Relaxed point defects in BiAuO2 (Immm)

Each is one defect in a periodic cell, named by the atoms that it adds and removes. Nearby atoms may have rearranged, and its site needn't be the most stable one. Unless it was free, the lattice is the bulk crystal's, which may come from another functional.

One Bi vacancy (Au16Bi15O32), relaxed in r2SCAN:
63
Lattice="-7.9409 6.0043 0 0 12.0085 0 -15.8818 12.0085 -11.9989" pbc="T T T"
Au -15.875 13.498 -11.903
Au -15.891 22.527 -11.905
O -20.157 16.635 -10.111
O -15.563 16.581 -10.111
O -16.204 19.447 -10.11
O -19.61 19.539 -10.054
O -20.099 22.494 -10.053
O -19.548 25.397 -10.113
O -15.973 13.691 -9.908
O -15.794 22.337 -9.909
Bi -17.806 14.817 -9.548
Bi -13.954 14.926 -9.541
Bi -17.812 21.103 -9.54
Bi -13.96 21.212 -9.548
Bi -11.874 12.026 -8.451
Bi -15.883 18.014 -8.47
Bi -11.951 18 -8.452
O -17.644 16.452 -8.02
O -14.118 19.579 -8.019
O -13.523 10.489 -7.909
O -13.465 13.506 -7.942
O -14.099 16.393 -7.934
O -17.667 19.635 -7.934
O -18.298 22.526 -7.943
O -18.247 25.544 -7.908
Au -9.837 10.399 -6.033
Au -13.816 10.453 -5.955
Au -13.772 13.552 -5.992
Au -9.868 13.645 -5.952
Au -13.955 16.38 -5.952
Au -10.055 16.474 -5.992
Au -13.99 19.626 -6.033
Au -10.007 19.573 -5.955
O -6.047 7.504 -3.987
O -9.964 10.527 -4.022
O -5.932 13.492 -4.021
O -9.849 16.518 -3.986
O -9.858 7.466 -3.933
O -5.921 10.58 -3.931
O -9.957 13.439 -3.931
O -6.016 16.555 -3.932
Bi -7.942 12.012 -3.659
Bi -7.942 6.007 -3.564
Bi -11.891 12.014 -3.64
Bi -11.934 18.007 -3.639
Bi -5.968 8.936 -2.374
Bi -9.921 9.06 -2.397
Bi -5.964 14.961 -2.396
Bi -9.918 15.084 -2.374
O -3.821 4.487 -2.07
O -8.083 10.485 -2.083
O -7.802 13.534 -2.082
O -4.121 13.532 -2.073
O -4.119 7.53 -2.049
O -3.826 10.489 -2.046
O -7.797 7.501 -1.932
O -8.087 16.514 -1.935
Au -4.015 4.637 -0.069
Au -7.872 10.613 -0.069
Au -8.014 13.406 -0.068
Au -3.927 13.381 -0.071
Au -3.923 7.456 -0.03
Au -4.023 10.562 -0.028
